Relaxed surfaces of Ca2PtCu (P21/m)

Miller indices refer to the conventional cell with roughly a = 5.7 Å, b = 4.3 Å, c = 8.1 Å, beta = 110.7°. A slab's termination, or an adsorbate's site, needn't be the most stable one. Unless it was free, the lattice is the bulk crystal's, which may come from another functional.

A (001) slab (8 Ca, 4 Cu and 4 Pt atoms), relaxed in RPBE:
16
Lattice="4.3567 0 0 0 5.8315 0 0 0 29.3142" pbc="T T F"
Ca 3.268 1.373 7.692
Cu 3.268 4.389 8.614
Pt 1.089 5.83 9.075
Ca 1.089 2.897 10.295
Ca 3.268 0.035 11.273
Pt 3.268 3.002 12.477
Cu 1.089 4.356 12.979
Ca 1.089 1.532 14.065
Ca 3.268 4.3 15.249
Cu 3.268 1.476 16.336
Pt 1.089 2.829 16.837
Ca 1.089 5.796 18.041
Ca 3.268 2.935 19.019
Pt 3.268 0.001 20.239
Cu 1.089 1.442 20.7
Ca 1.089 4.458 21.622

A (001) slab with O added as an adsorbate (16 Ca, 8 Cu, 1 O and 8 Pt atoms), relaxed in RPBE with the first 16 atoms held:
33
Lattice="4.3567 5.8315 0 -4.3567 5.8315 0 0 0 29.3142" pbc="T T F"
Ca -1.089 7.205 6.442
Ca 3.268 7.205 6.442
Cu -1.089 4.389 7.364
Cu 3.268 4.389 7.364
Pt -3.268 5.83 7.825
Pt 1.089 5.83 7.825
Ca 1.089 2.897 9.045
Ca 1.089 8.728 9.045
Ca -1.089 5.867 10.023
Ca 3.268 5.867 10.023
Pt -1.089 3.002 11.227
Pt -1.089 8.834 11.227
Cu 1.089 4.356 11.729
Cu 1.089 10.187 11.729
Ca 1.089 1.532 12.815
Ca 1.089 7.363 12.815
Ca -1.11 4.296 13.995
Ca -1.068 10.128 13.995
Cu -1.096 1.481 15.12
Cu -1.082 7.313 15.12
Pt 1.089 2.812 15.473
Pt 1.089 8.651 15.611
Ca -3.268 5.691 16.799
Ca 1.089 5.814 16.751
Ca -0.859 2.957 17.894
Ca -1.32 8.788 17.894
Pt -1.079 5.849 18.971
Pt 3.257 5.849 18.971
O 1.089 3.069 19.07
Cu 1.089 7.292 19.3
Cu -3.268 7.032 19.502
Ca 1.089 10.174 20.392
Ca 1.089 4.616 20.494

A (001) slab with O added as an adsorbate (16 Ca, 8 Cu, 1 O and 8 Pt atoms), relaxed in RPBE with the first 16 atoms held:
33
Lattice="4.3567 5.8315 0 -4.3567 5.8315 0 0 0 29.3142" pbc="T T F"
Ca -1.089 7.205 6.442
Ca 3.268 7.205 6.442
Cu -1.089 4.389 7.364
Cu 3.268 4.389 7.364
Pt -3.268 5.83 7.825
Pt 1.089 5.83 7.825
Ca 1.089 2.897 9.045
Ca 1.089 8.728 9.045
Ca -1.089 5.867 10.023
Ca 3.268 5.867 10.023
Pt -1.089 3.002 11.227
Pt -1.089 8.834 11.227
Cu 1.089 4.356 11.729
Cu 1.089 10.187 11.729
Ca 1.089 1.532 12.815
Ca 1.089 7.363 12.815
Ca -1.09 4.295 13.985
Ca -1.089 10.131 13.999
Cu -1.089 1.483 15.062
Cu -1.089 7.324 15.113
Pt 1.095 2.829 15.57
Pt 1.083 8.66 15.571
Ca -3.257 5.766 16.74
Ca 1.079 5.766 16.739
Ca -1.09 2.906 17.768
Ca -1.09 8.718 17.987
Pt 3.268 6.041 18.763
Pt -1.089 5.665 18.932
Cu -3.228 7.068 19.432
Cu 1.05 7.069 19.428
O -1.09 9.24 20.236
Ca 1.35 4.276 20.43
Ca 0.826 10.105 20.431
